Relaxed structures from a DFT study of these cases:
- an O vacancy with added 2 H near the interface of HfO2 on Si(001)
- an O vacancy near the interface of HfO2 on Si(001)

They can include metastable forms and reference structures, such as a clean host or a free molecule. Learned potentials proposed many of the starting structures, and made any amorphous part.

A periodic cell (H6Hf39O89Si104, charge +2), relaxed in r2SCAN:
238
Lattice="10.8885 0 0 0 10.8885 0 -0.3885 -0.5417 31.6355" pbc="T T T"
O 1.314 9.346 0.143
O 1.203 4.151 0.24
Si 7.628 8.351 0.387
Si 0.147 10.475 0.422
Si 5.332 10.665 0.424
Si 2.401 3.063 0.548
Si 7.426 3.162 0.724
Si 5.813 4.959 0.726
Si 10.871 5.177 0.652
Si 2.368 8.21 0.689
Si 1.226 1.31 1.686
Si 9.306 9.466 1.694
Si 6.513 1.315 1.819
Si 9.296 4.011 1.91
Si 3.959 4.102 1.933
Si 6.68 6.778 1.9
Si 3.905 9.482 1.888
Si 1.123 6.739 1.974
Si 7.993 -0.028 3.106
Si 10.715 2.6 3.149
Si 2.54 0.012 3.183
Si 5.272 8.115 3.235
Si 10.611 8.144 3.205
Si 5.206 2.644 3.275
Si 2.573 5.44 3.279
Si 8.046 5.457 3.291
Si 9.337 1.299 4.538
Si 1.177 4.015 4.539
Si 1.141 9.519 4.522
Si 6.651 9.513 4.534
Si 3.864 1.314 4.634
Si 6.617 4.053 4.569
Si 3.898 6.801 4.63
Si 9.368 6.797 4.66
Si 5.281 -0.04 5.929
Si 10.684 -0.036 5.924
Si 7.994 2.687 5.908
Si 10.747 5.4 5.94
Si 2.506 8.171 5.925
Si 2.516 2.698 5.961
Si 5.259 5.411 5.951
Si 7.976 8.168 5.951
Si 1.147 1.334 7.291
Si 6.631 1.336 7.298
Si 3.891 4.062 7.324
Si 9.353 4.051 7.275
Si 1.192 6.781 7.317
Si 6.617 6.796 7.292
Si 3.895 9.505 7.281
Si 9.34 9.509 7.322
Si 2.535 -0.015 8.624
Si 7.997 5.433 8.617
Si 5.242 8.14 8.649
Si 7.983 -0.015 8.685
Si 5.27 2.698 8.669
Si 10.7 2.705 8.655
Si 2.549 5.433 8.7
Si 10.702 8.142 8.672
Si 3.871 1.335 10.008
Si 9.357 1.361 10.033
Si 1.163 4.057 10.04
Si 6.648 4.098 9.997
Si 9.335 6.767 10.021
Si 1.201 9.518 10.006
Si 6.588 9.502 10.021
Si 3.925 6.794 10.059
Si -0.137 0.006 11.369
Si 5.212 -0.021 11.375
Si 2.532 2.694 11.395
Si 8.019 2.771 11.365
Si 5.297 5.418 11.405
Si 10.699 5.428 11.404
Si 7.933 8.102 11.362
Si 2.554 8.177 11.389
Si 6.567 1.442 12.618
Si 9.341 9.493 12.604
Si 3.913 4.05 12.738
Si 1.213 6.788 12.724
Si 1.195 1.355 12.813
Si 9.359 4.093 12.822
Si 6.622 6.76 12.829
Si 3.878 9.523 12.811
Si 7.964 0.053 13.802
Si 10.675 8.149 13.989
Si 5.265 2.713 14.127
Si 2.6 5.432 14.096
Si 2.554 0.022 14.225
Si -0.105 2.777 14.193
Si 7.988 5.405 14.243
Si 5.209 8.117 14.163
Si 6.672 9.626 15.19
Si 9.236 1.352 15.252
Si 1.126 9.448 15.422
Si 9.484 6.764 15.486
Si 3.966 1.38 15.619
Si 1.335 4.121 15.599
Si 6.539 4.068 15.61
Si 3.879 6.74 15.615
Si 8.13 8.374 16.444
Si 10.347 -0.223 16.508
Si 7.7 2.351 16.721
Si 1.981 7.666 16.681
Si 5.57 0.057 16.787
Si 0.364 5.888 16.834
Si 3.133 3.206 16.931
Si 4.963 5.156 17.077
O 9.198 9.553 17.198
O 6.649 1.199 17.378
O 7.034 7.701 17.407
H 8.412 2.898 17.912
O 10.618 0.534 17.97
H 2.193 8.137 18.069
O 5.053 9.97 18.057
O 2.624 2.555 18.438
O 0.126 5.454 18.409
O 5.558 5.831 18.5
H 6.348 2.639 18.951
Hf 5.929 8.034 19.01
Hf 9.255 10.294 19.222
H 1.936 4.878 19.347
Hf 1.014 1.532 19.373
O 5.91 3.283 19.526
O 7.655 9.14 19.46
O 1.725 10.468 19.49
O 3.849 7.956 19.601
Hf 3.673 10.054 19.714
O 10.552 2.926 19.793
O 8.556 6.236 19.754
O 8.112 0.949 19.866
O 2.734 4.859 19.898
O 4.541 1.068 20.09
Hf 10.072 4.944 20.095
Hf 3.932 3.125 20.237
O 10.126 8.806 20.209
Hf 6.808 5.09 20.381
O 8.427 3.824 20.619
O 10.527 0.459 20.735
O 6.519 7.155 20.717
O 5.38 9.564 20.761
Hf 6.411 0.46 20.896
O 2.075 2.191 20.993
O 4.812 4.941 21.072
Hf 3.305 6.66 21.113
Hf 8.444 7.876 21.122
Hf 9.189 2.063 21.346
O 0.614 5.192 21.491
O 1.525 7.688 21.536
Hf 0.8 9.63 21.467
O 2.865 10.152 21.638
O 7.576 9.896 21.915
O 7.258 1.885 22.107
O 9.267 6.232 22.227
O 3.98 2.876 22.293
O 6.919 5.009 22.438
O 4.429 7.549 22.389
Hf 1.674 3.704 22.521
O -0.256 2.8 22.622
O 5.279 0.362 22.741
O 10.115 8.652 22.714
Hf 3.274 0.811 22.827
O 3.001 5.38 22.877
Hf 5.7 8.968 22.867
Hf 0.233 6.722 22.964
Hf 5.063 4.532 23.225
O 7.494 7.898 23.187
O 0.941 -0.367 23.329
O 9.142 0.731 23.387
O 1.99 2.107 23.736
Hf 8.633 9.694 23.763
Hf 7.901 5.965 23.995
Hf 0.115 1.382 24.149
Hf 6.827 1.433 24.088
O 0.874 4.977 24.081
O 6.068 3.211 24.287
O 1.647 7.68 24.317
O 3.303 -0.308 24.503
O 5.799 5.96 24.525
O 6.74 10.274 24.478
O 9.945 6.619 24.763
O 4.974 8.552 24.788
Hf 2.649 5.965 24.972
O 3.694 4.194 25.067
O 8.562 4.396 25.211
Hf 1.648 9.521 25.308
O 0.244 2.814 25.545
O 5.135 1.324 25.576
O 8.972 9.612 25.704
O 0.735 0.36 25.83
O 8.025 1.481 25.767
Hf 10.527 4.764 25.788
O 7.701 7.068 25.783
Hf 4.789 10.253 25.95
Hf 5.731 7.215 26.138
Hf 4.374 2.955 26.455
O 1.438 5.656 26.539
O 3.698 6.805 26.476
Hf 9.455 7.74 26.585
O 0.397 8.633 26.728
O 3.063 9.473 26.803
Hf 7.816 3.252 26.872
O 5.954 4.141 26.877
O 6.243 9.159 27.054
Hf 8.035 -0.168 27.332
Hf 0.494 1.799 27.398
O 2.512 2.678 27.364
O 9.798 3.365 27.363
O 9.904 5.958 27.49
O 4.516 0.294 27.948
O 9.83 0.476 27.889
O 7.112 1.653 28.02
Hf 2.393 6.676 28.146
O 6.168 6.692 28.115
O 8.935 8.869 28.201
O 1.445 0.202 28.568
O 7.84 4.283 28.739
O 3.706 5.252 28.657
O 4.759 2.91 28.76
Hf -0.06 9.703 28.752
Hf 5.873 4.846 28.898
Hf 3.133 9.918 28.861
Hf 10.119 4.613 29.041
O 1.64 8.458 29.02
O 0.542 2.965 29.111
O 6.945 -0.491 29.192
Hf 2.514 3.612 29.19
O 1.226 5.369 29.167
O 4.329 8.337 29.167
Hf 6.331 8.439 29.219
Hf 5.665 1.132 29.31
O 7.482 7.327 30.487
O 10.196 10.251 30.532
O 4.399 -0.12 30.601
O 2.793 2.406 30.749
O 5.359 4.848 30.793
H 7.214 2.286 30.862
O 9.783 5.122 30.908
H 2.635 6.993 31.164
O 6.048 8.966 31.536

A periodic cell (H6Hf39O89Si104, charge +2), relaxed in r2SCAN:
238
Lattice="10.8885 0 0 0 10.8885 0 -0.3885 -0.5417 31.6355" pbc="T T T"
O 1.283 9.304 0.145
O 1.189 4.116 0.243
Si 7.609 8.327 0.371
Si 0.14 10.457 0.421
Si 5.321 10.654 0.427
Si 2.403 3.042 0.532
Si 7.414 3.139 0.72
Si 5.8 4.936 0.726
Si 10.873 5.154 0.664
Si 2.353 8.182 0.682
Si 1.229 1.281 1.679
Si 9.293 9.435 1.679
Si 6.508 1.288 1.819
Si 9.288 3.979 1.903
Si 3.952 4.067 1.933
Si 6.674 6.75 1.895
Si 3.893 9.452 1.88
Si 1.127 6.706 1.983
Si 10.704 2.559 3.138
Si 7.98 10.818 3.1
Si 2.527 -0.027 3.179
Si 5.256 8.076 3.226
Si 10.595 8.107 3.195
Si 5.192 2.605 3.272
Si 2.565 5.396 3.283
Si 8.033 5.418 3.285
Si 9.328 1.253 4.529
Si 1.164 3.967 4.533
Si 1.127 9.474 4.514
Si 6.638 9.467 4.526
Si 3.853 1.267 4.628
Si 6.605 4.008 4.561
Si 3.891 6.756 4.628
Si 9.357 6.753 4.651
Si 5.264 -0.094 5.921
Si 10.667 -0.09 5.917
Si 7.977 2.633 5.898
Si 10.73 5.347 5.931
Si 5.245 5.355 5.947
Si 2.488 8.118 5.917
Si 7.958 8.113 5.943
Si 2.498 2.643 5.953
Si 1.132 1.275 7.283
Si 6.614 1.277 7.287
Si 3.874 4 7.315
Si 9.336 3.993 7.264
Si 1.176 6.722 7.307
Si 6.604 6.732 7.285
Si 3.879 9.447 7.272
Si 9.324 9.45 7.314
Si 2.514 -0.081 8.615
Si 10.677 2.64 8.643
Si 7.98 5.365 8.613
Si 5.22 8.069 8.634
Si 7.959 -0.083 8.673
Si 5.246 2.628 8.661
Si 2.527 5.365 8.688
Si 10.682 8.074 8.665
Si 3.849 1.259 10.004
Si 9.333 1.29 10.018
Si 1.14 3.987 10.026
Si 6.627 4.022 9.984
Si 3.902 6.722 10.046
Si 9.32 6.695 10.019
Si 1.183 9.447 9.995
Si 6.57 9.419 10.004
Si 10.722 -0.073 11.35
Si 5.185 -0.124 11.357
Si 2.497 2.617 11.382
Si 7.989 2.688 11.354
Si 5.273 5.342 11.384
Si 10.682 5.349 11.402
Si 7.911 8.026 11.357
Si 2.527 8.095 11.38
Si 6.546 1.325 12.589
Si 9.325 9.414 12.6
Si 3.883 3.977 12.707
Si 1.19 6.715 12.729
Si 1.151 1.272 12.796
Si 9.332 4.009 12.807
Si 6.598 6.674 12.816
Si 3.857 9.419 12.808
Si 7.951 -0.035 13.806
Si 10.64 8.067 14.002
Si 5.222 2.595 14.054
Si 2.593 5.361 14.088
Si 2.503 -0.085 14.187
Si -0.16 2.679 14.186
Si 7.964 5.319 14.226
Si 5.187 8.004 14.173
Si 6.676 9.505 15.179
Si 9.187 1.264 15.291
Si 1.098 9.361 15.433
Si 3.9 1.285 15.544
Si 6.513 3.917 15.512
Si 1.289 4.042 15.544
Si 9.44 6.682 15.503
Si 3.893 6.611 15.659
Si 8.104 8.284 16.517
Si 10.323 10.586 16.539
Si 5.514 -0.026 16.672
Si 1.982 7.572 16.673
Si 7.62 2.262 16.754
Si 3.076 3.124 16.841
Si 0.352 5.811 16.809
Si 4.929 4.844 17.009
O 9.186 9.476 17.256
O 6.54 1.108 17.363
O 6.979 7.605 17.48
H 8.295 2.838 17.947
O 4.948 9.932 17.946
O 10.612 0.503 17.976
H 2.148 8.03 18.076
O 2.572 2.639 18.396
O 0.137 5.412 18.393
O 5.561 5.067 18.52
H 4.822 1.309 18.792
Hf 5.992 8.253 19.057
H 1.949 5.021 19.304
Hf 9.309 10.317 19.292
Hf 1.06 1.552 19.361
O 7.735 9.125 19.475
O 1.686 10.439 19.452
O 4.395 1.125 19.646
O 3.92 7.961 19.562
Hf 3.606 9.965 19.645
O 10.599 2.919 19.794
O 8.577 6.18 19.794
O 8.157 0.956 19.925
O 2.741 5.009 19.865
Hf 10.118 4.926 20.104
O 5.924 2.93 20.249
Hf 3.929 3.311 20.231
O 10.113 8.816 20.331
Hf 6.789 4.948 20.358
O 6.493 7.106 20.581
O 5.451 9.834 20.608
O 10.582 0.477 20.747
O 8.496 3.807 20.665
Hf 6.364 0.894 20.87
O 2.128 2.197 20.981
O 4.792 5.099 21.11
Hf 8.382 7.816 21.09
Hf 3.372 6.749 21.161
Hf 9.282 2.063 21.404
O 0.632 5.254 21.512
O 1.567 7.762 21.549
Hf 0.836 9.685 21.501
O 2.937 10.235 21.564
O 7.533 10.051 21.945
O 7.412 1.959 22.263
O 3.863 3.061 22.295
O 9.296 6.334 22.287
O 4.495 7.778 22.315
O 6.935 5.036 22.448
O 5.21 0.596 22.636
O -0.18 2.868 22.629
Hf 1.732 3.804 22.566
Hf 5.718 9.229 22.826
Hf 3.176 0.882 22.854
O 3.027 5.549 22.917
O 10.262 8.785 22.876
Hf 0.275 6.806 22.986
O 7.478 7.974 23.112
Hf 5.059 4.639 23.235
O 1.133 -0.165 23.268
O 9.308 0.728 23.366
Hf 8.645 9.759 23.709
O 2.029 2.243 23.821
Hf 7.917 6.039 23.983
O 0.91 5.062 24.109
Hf 0.16 1.481 24.184
Hf 6.812 1.543 24.162
O 5.95 3.277 24.344
O 1.687 7.777 24.334
O 6.683 10.403 24.445
O 3.372 -0.256 24.496
O 5.818 6.038 24.516
O 9.982 6.69 24.788
O 5.025 8.625 24.781
Hf 2.664 6.071 25.021
O 3.683 4.311 25.081
O 8.572 4.478 25.236
Hf 1.686 9.599 25.322
O 0.25 2.907 25.577
O 5.158 1.379 25.65
O 8.898 9.691 25.691
O 0.778 0.44 25.832
O 8.062 1.585 25.759
Hf 10.545 4.863 25.815
O 7.722 7.155 25.751
Hf 4.815 10.305 25.97
Hf 5.759 7.293 26.121
Hf 4.416 3.062 26.43
O 3.733 6.899 26.506
O 1.455 5.765 26.585
Hf 9.466 7.831 26.567
O 0.387 8.755 26.707
O 3.069 9.543 26.809
Hf 7.858 3.331 26.919
O 5.999 4.222 26.895
O 6.26 9.217 27.073
Hf 8.059 -0.117 27.351
Hf 0.528 1.883 27.414
O 2.554 2.748 27.358
O 9.835 3.465 27.4
O 9.914 6.059 27.514
O 9.855 0.559 27.884
O 4.54 0.314 27.985
O 7.136 1.701 28.027
O 6.195 6.756 28.107
Hf 2.472 6.762 28.198
O 8.958 8.953 28.198
O 1.468 0.275 28.577
O 3.76 5.299 28.652
Hf -0.044 9.775 28.742
O 4.794 2.958 28.755
O 7.863 4.339 28.775
Hf 5.911 4.914 28.917
Hf 3.137 9.987 28.885
O 1.633 8.53 29.021
O 0.597 3.042 29.114
Hf 10.193 4.71 29.06
O 4.281 8.332 29.135
O 6.956 -0.453 29.213
Hf 2.577 3.661 29.19
O 1.288 5.439 29.205
Hf 6.298 8.483 29.222
Hf 5.692 1.18 29.322
O 7.444 7.319 30.461
O 10.211 10.276 30.536
O 4.397 -0.121 30.606
O 2.812 2.419 30.737
O 5.334 4.848 30.801
H 7.211 2.265 30.858
O 9.802 5.147 30.93
H 2.619 6.975 31.152
O 6.028 8.95 31.529

A periodic cell (H6Hf39O89Si104, charge +4), relaxed in HSE06:
238
Lattice="10.8885 0 0 0 10.8885 0 -0.3885 -0.5417 31.6355" pbc="T T T"
O 1.305 9.37 0.173
O 1.2 4.156 0.266
Si 7.622 8.358 0.421
Si 0.139 10.495 0.457
Si 5.326 10.66 0.457
Si 2.399 3.075 0.576
Si 10.875 5.187 0.672
Si 2.352 8.23 0.72
Si 7.415 3.172 0.761
Si 5.808 4.963 0.756
Si 1.221 1.328 1.709
Si 9.298 9.482 1.718
Si 6.503 1.322 1.843
Si 9.292 4.026 1.921
Si 6.671 6.788 1.92
Si 3.891 9.493 1.916
Si 3.953 4.116 1.958
Si 1.114 6.752 1.998
Si 7.988 -0.011 3.123
Si 2.534 0.032 3.198
Si 10.709 2.618 3.158
Si 5.266 8.13 3.247
Si 10.601 8.159 3.22
Si 5.198 2.658 3.29
Si 2.571 5.459 3.295
Si 8.044 5.471 3.296
Si 9.332 1.322 4.543
Si 1.169 4.033 4.539
Si 1.135 9.537 4.526
Si 6.643 9.53 4.537
Si 3.855 1.331 4.643
Si 6.615 4.072 4.568
Si 3.894 6.823 4.639
Si 9.358 6.812 4.665
Si 5.274 -0.021 5.925
Si 10.68 -0.015 5.919
Si 7.99 2.711 5.904
Si 5.263 5.437 5.946
Si 10.743 5.419 5.933
Si 2.502 8.194 5.923
Si 7.967 8.186 5.945
Si 2.505 2.717 5.954
Si 1.139 1.356 7.285
Si 6.623 1.361 7.28
Si 3.886 4.084 7.293
Si 9.349 4.075 7.266
Si 1.187 6.801 7.3
Si 6.616 6.824 7.293
Si 3.889 9.53 7.275
Si 9.331 9.53 7.301
Si 2.531 0.011 8.611
Si 5.259 2.729 8.634
Si 10.695 2.732 8.643
Si 8.003 5.461 8.608
Si 5.24 8.176 8.641
Si 10.693 8.163 8.641
Si 7.975 0.007 8.653
Si 2.552 5.451 8.663
Si 3.87 1.375 9.977
Si 9.338 1.379 9.997
Si 1.174 4.086 10.008
Si 6.631 4.126 9.957
Si 3.92 6.81 10.019
Si 9.346 6.799 10.006
Si 1.185 9.537 9.968
Si 6.588 9.548 10.008
Si 10.729 0.021 11.321
Si 7.986 2.786 11.308
Si 7.935 8.14 11.33
Si 2.538 8.182 11.327
Si 5.218 0.05 11.353
Si 2.534 2.723 11.368
Si 5.299 5.454 11.368
Si 10.736 5.465 11.373
Si 6.561 1.508 12.641
Si 9.331 9.525 12.584
Si 1.174 1.37 12.746
Si 3.918 4.09 12.701
Si 9.345 4.114 12.705
Si 1.24 6.821 12.726
Si 3.865 9.542 12.699
Si 6.62 6.807 12.785
Si 7.957 0.087 13.79
Si 10.678 8.184 13.961
Si 2.5 -0.031 14.106
Si 10.701 2.765 14.076
Si 8.036 5.441 14.133
Si 2.678 5.481 14.095
Si 5.19 8.19 14.079
Si 5.273 2.841 14.152
Si 6.635 9.675 15.166
Si 9.217 1.364 15.255
Si 3.995 1.271 15.437
Si 1.183 4.213 15.416
Si 9.485 6.782 15.433
Si 1.113 9.447 15.422
Si 6.667 4.197 15.619
Si 3.95 6.851 15.617
Si 8.069 8.352 16.357
Si 10.294 -0.258 16.501
Si 2.481 2.629 16.492
Si 7.701 2.389 16.728
Si 1.989 7.668 16.683
Si 5.548 0.075 16.798
Si 0.331 5.912 16.84
Si 5.824 6.059 16.976
O 6.834 7.489 17.178
O 9.124 9.505 17.158
O 6.578 1.278 17.319
H 8.407 2.865 17.948
O 10.546 0.458 17.983
O 2.213 2.305 18.036
H 2.182 8.126 18.077
O 5.019 10.025 18.07
O 0.074 5.429 18.38
O 5.686 5.998 18.624
H 6.381 2.741 18.972
H 2.074 4.869 19.233
Hf 5.897 8.08 19.178
Hf 9.219 10.27 19.225
O 7.666 9.028 19.322
Hf 0.915 1.507 19.416
O 5.921 3.384 19.52
O 1.697 10.464 19.529
O 3.834 8.014 19.649
O 2.907 4.899 19.717
O 10.45 2.904 19.796
O 8.534 6.229 19.762
Hf 3.642 10.115 19.754
O 8.079 0.92 19.872
O 4.551 1.119 20.11
Hf 10.065 4.933 20.117
O 10.132 8.808 20.19
Hf 4.001 3.191 20.356
Hf 6.838 5.118 20.483
O 8.418 3.839 20.68
O 5.392 9.576 20.745
O 10.489 0.446 20.772
O 2.075 2.454 20.797
Hf 6.411 0.461 20.938
O 6.535 7.213 20.859
O 4.833 4.957 21.158
Hf 3.277 6.648 21.152
Hf 8.513 7.853 21.166
Hf 9.162 2.059 21.383
O 0.693 5.185 21.442
Hf 0.768 9.612 21.505
O 1.527 7.698 21.558
O 2.816 10.259 21.679
O 7.644 9.838 21.844
O 7.235 1.879 22.133
O 9.313 6.169 22.187
O 4.004 2.842 22.348
O 4.376 7.595 22.394
Hf 1.639 3.693 22.548
O 6.934 4.988 22.515
O -0.268 2.792 22.627
O 10.095 8.572 22.655
O 5.334 0.278 22.768
Hf 3.376 0.761 22.95
O 2.998 5.362 22.888
Hf 5.772 8.893 22.887
Hf 0.252 6.694 22.984
O 7.574 7.877 23.234
Hf 5.076 4.509 23.314
O 9.114 0.762 23.407
O 0.789 10.397 23.424
O 1.951 2.007 23.636
Hf 8.69 9.687 23.778
Hf 6.869 1.398 24.142
O 0.872 4.955 24.085
Hf 7.925 5.939 24.061
Hf 0.1 1.349 24.184
O 6.065 3.167 24.344
O 1.635 7.641 24.339
O 6.836 10.238 24.423
O 3.277 -0.375 24.546
O 5.813 5.96 24.558
O 9.944 6.594 24.767
O 5.04 8.558 24.802
Hf 2.654 5.949 25.01
O 3.705 4.171 25.087
O 8.584 4.365 25.249
Hf 1.602 9.482 25.357
O 5.12 1.262 25.573
O 0.281 2.796 25.551
O 9.014 9.58 25.709
O 8.038 1.447 25.812
Hf 10.547 4.74 25.82
O 7.716 7.027 25.833
O 0.752 0.358 25.858
Hf 4.754 10.209 26.017
Hf 5.753 7.208 26.186
Hf 4.412 2.927 26.482
O 3.713 6.811 26.479
O 1.461 5.641 26.561
Hf 9.466 7.717 26.625
O 0.404 8.6 26.766
O 3.042 9.459 26.844
Hf 7.85 3.232 26.938
O 5.984 4.11 26.909
O 6.241 9.14 27.074
Hf 8.061 -0.189 27.374
Hf 0.529 1.785 27.429
O 2.551 2.66 27.38
O 9.844 3.356 27.384
O 9.932 5.936 27.507
O 9.851 0.465 27.913
O 4.525 0.262 27.986
O 7.13 1.624 28.055
Hf 2.446 6.684 28.19
O 6.181 6.68 28.153
O 8.957 8.865 28.219
O 1.452 0.191 28.601
O 3.746 5.232 28.654
O 4.783 2.881 28.776
O 7.865 4.259 28.761
Hf -0.056 9.701 28.81
Hf 5.894 4.825 28.933
Hf 3.127 9.909 28.915
O 0.587 2.965 29.123
Hf 10.177 4.609 29.073
O 1.636 8.454 29.055
Hf 2.554 3.602 29.211
O 1.276 5.366 29.188
O 4.291 8.285 29.155
O 6.948 10.367 29.209
Hf 5.684 1.105 29.346
Hf 6.302 8.422 29.27
O 7.47 7.333 30.52
O 4.4 -0.15 30.617
O 10.189 10.271 30.567
O 2.803 2.417 30.784
O 5.36 4.826 30.815
H 7.189 2.292 30.895
O 9.811 5.134 30.919
H 2.622 7.017 31.197
O 6.032 8.958 31.56

A periodic cell (H6Hf39O89Si104, charge +3, net moment 1 μB), relaxed in HSE06:
238
Lattice="10.8885 0 0 0 10.8885 0 -0.3885 -0.5417 31.6355" pbc="T T T"
O 1.319 9.363 0.176
O 1.201 4.147 0.264
Si 7.625 8.358 0.41
Si 0.151 10.489 0.447
Si 5.331 10.663 0.455
Si 2.405 3.07 0.566
Si 10.879 5.18 0.671
Si 2.364 8.223 0.722
Si 7.423 3.17 0.759
Si 5.814 4.96 0.753
Si 1.23 1.321 1.707
Si 9.307 9.477 1.711
Si 6.513 1.318 1.845
Si 9.3 4.02 1.925
Si 6.681 6.785 1.916
Si 3.903 9.489 1.917
Si 3.96 4.106 1.954
Si 1.123 6.744 1.996
Si 7.998 -0.019 3.122
Si 2.543 0.025 3.2
Si 10.719 2.611 3.16
Si 5.277 8.123 3.25
Si 10.61 8.153 3.218
Si 5.206 2.651 3.292
Si 2.579 5.45 3.295
Si 8.051 5.467 3.299
Si 9.343 1.312 4.547
Si 1.181 4.024 4.545
Si 1.145 9.528 4.529
Si 6.656 9.522 4.542
Si 3.867 1.322 4.648
Si 6.624 4.064 4.572
Si 3.905 6.813 4.642
Si 9.37 6.806 4.669
Si 5.287 -0.031 5.932
Si 10.692 -0.024 5.926
Si 8.002 2.701 5.91
Si 10.754 5.41 5.94
Si 2.513 8.184 5.929
Si 2.518 2.707 5.962
Si 5.273 5.426 5.953
Si 7.979 8.177 5.953
Si 1.153 1.344 7.294
Si 6.637 1.35 7.29
Si 3.899 4.073 7.305
Si 9.362 4.064 7.275
Si 1.2 6.791 7.31
Si 6.628 6.811 7.3
Si 3.902 9.518 7.283
Si 9.345 9.519 7.312
Si 2.545 -0.002 8.624
Si 5.273 2.717 8.649
Si 8.014 5.447 8.618
Si 7.991 -0.003 8.667
Si 10.709 2.719 8.654
Si 2.565 5.439 8.678
Si 5.252 8.16 8.651
Si 10.709 8.153 8.655
Si 3.882 1.363 9.993
Si 9.357 1.367 10.014
Si 1.19 4.07 10.024
Si 6.648 4.11 9.975
Si 3.934 6.795 10.037
Si 9.361 6.783 10.015
Si 1.203 9.523 9.987
Si 6.599 9.533 10.016
Si -0.133 0.017 11.341
Si 8.008 2.773 11.331
Si 7.949 8.125 11.337
Si 5.23 0.031 11.364
Si 2.548 2.709 11.392
Si -0.14 5.447 11.386
Si 5.307 5.431 11.388
Si 2.555 8.167 11.352
Si 6.569 1.492 12.65
Si 9.35 9.512 12.584
Si 3.933 4.07 12.736
Si 9.381 4.089 12.734
Si 1.259 6.79 12.743
Si 3.873 9.542 12.724
Si 1.194 1.359 12.785
Si 6.636 6.787 12.792
Si 7.976 0.072 13.787
Si 10.694 8.167 13.96
Si -0.138 2.772 14.133
Si 2.666 5.437 14.138
Si 8.052 5.417 14.14
Si 5.205 8.174 14.079
Si 2.541 -0.019 14.155
Si 5.27 2.786 14.182
Si 9.236 1.354 15.248
Si 6.656 9.657 15.16
Si 9.509 6.761 15.432
Si 1.128 9.436 15.413
Si 3.957 1.302 15.536
Si 1.272 4.119 15.53
Si 6.669 4.167 15.611
Si 3.963 6.831 15.611
Si 8.09 8.333 16.351
Si 10.31 -0.27 16.492
Si 7.716 2.369 16.726
Si 2.006 7.66 16.674
Si 5.562 0.067 16.776
Si 2.867 2.928 16.791
Si 0.371 5.886 16.814
Si 5.829 6.028 16.956
O 6.854 7.467 17.174
O 9.139 9.494 17.16
O 6.609 1.249 17.327
H 8.421 2.856 17.943
O 10.563 0.461 17.97
O 5.056 9.983 18.043
H 2.19 8.137 18.064
O 2.512 2.45 18.365
O 0.09 5.442 18.372
O 5.697 5.971 18.606
H 6.31 2.716 18.943
Hf 5.91 8.07 19.14
Hf 9.222 10.274 19.218
H 1.965 4.903 19.271
O 7.683 9.005 19.333
Hf 0.949 1.509 19.384
O 5.88 3.339 19.539
O 1.696 10.456 19.497
O 3.85 7.988 19.62
Hf 3.652 10.094 19.701
O 10.479 2.902 19.768
O 2.753 4.881 19.829
O 8.529 6.221 19.786
O 8.06 0.9 19.888
O 4.527 1.092 20.076
Hf 10.056 4.917 20.071
Hf 3.902 3.146 20.246
O 10.108 8.811 20.217
Hf 6.807 5.098 20.461
O 10.491 0.449 20.729
O 8.41 3.819 20.658
O 5.4 9.582 20.71
O 6.517 7.196 20.831
Hf 6.363 0.496 20.947
O 2.027 2.264 20.941
O 4.788 4.964 21.096
Hf 3.277 6.663 21.13
Hf 8.462 7.87 21.166
Hf 9.165 2.043 21.368
O 0.585 5.191 21.471
O 1.5 7.683 21.54
Hf 0.796 9.625 21.46
O 2.87 10.152 21.613
O 7.58 9.858 21.867
O 7.244 1.877 22.165
O 3.948 2.874 22.277
O 9.242 6.243 22.262
O 4.376 7.588 22.393
Hf 1.641 3.709 22.524
O 6.895 4.973 22.496
O -0.273 2.795 22.613
O 5.238 0.325 22.748
O 10.123 8.662 22.722
Hf 3.224 0.763 22.877
O 2.969 5.392 22.872
Hf 5.709 8.944 22.878
Hf 0.214 6.723 22.981
O 7.511 7.907 23.235
O 0.995 -0.32 23.289
Hf 5.017 4.533 23.254
O 9.166 0.718 23.376
O 1.977 2.122 23.729
Hf 8.624 9.699 23.775
Hf 7.889 5.957 24.039
O 0.854 4.986 24.084
Hf 0.11 1.387 24.153
Hf 6.792 1.432 24.15
O 5.942 3.179 24.346
O 1.619 7.689 24.324
O 6.753 10.279 24.437
O 3.292 -0.325 24.542
O 5.789 5.963 24.537
O 9.932 6.614 24.785
O 5.001 8.555 24.802
Hf 2.622 5.983 24.992
O 3.667 4.226 25.062
O 8.557 4.382 25.239
Hf 1.631 9.511 25.347
O 5.139 1.278 25.633
O 0.24 2.811 25.551
O 8.952 9.593 25.713
O 0.716 0.352 25.816
O 8.011 1.481 25.78
Hf 10.524 4.762 25.81
O 7.695 7.036 25.824
Hf 4.763 10.223 26.001
Hf 5.731 7.204 26.167
Hf 4.403 2.976 26.423
O 3.69 6.818 26.479
O 1.436 5.669 26.556
Hf 9.451 7.732 26.608
O 0.383 8.637 26.744
O 3.038 9.466 26.831
Hf 7.838 3.245 26.931
O 5.976 4.135 26.897
O 6.232 9.138 27.071
O 2.545 2.671 27.35
Hf 8.047 -0.182 27.366
Hf 0.516 1.796 27.404
O 9.825 3.373 27.384
O 9.912 5.954 27.511
O 9.841 0.479 27.895
O 4.519 0.246 27.993
O 7.13 1.633 28.05
O 6.162 6.684 28.145
Hf 2.426 6.682 28.177
O 8.947 8.879 28.215
O 1.449 0.197 28.569
O 3.732 5.235 28.649
O 4.773 2.888 28.761
O 7.847 4.268 28.763
Hf -0.061 9.709 28.778
Hf 5.88 4.831 28.927
Hf 3.122 9.912 28.91
O 1.626 8.455 29.036
O 0.582 2.963 29.102
Hf 10.17 4.617 29.065
Hf 2.552 3.595 29.187
O 1.265 5.36 29.181
O 4.288 8.298 29.164
O 6.941 10.375 29.203
Hf 5.672 1.113 29.329
Hf 6.298 8.427 29.252
O 7.466 7.337 30.509
O 4.399 -0.139 30.622
O 10.21 10.264 30.555
O 2.799 2.415 30.768
O 5.354 4.823 30.814
H 7.204 2.291 30.896
O 9.81 5.126 30.92
H 2.631 7.012 31.197
O 6.037 8.963 31.559
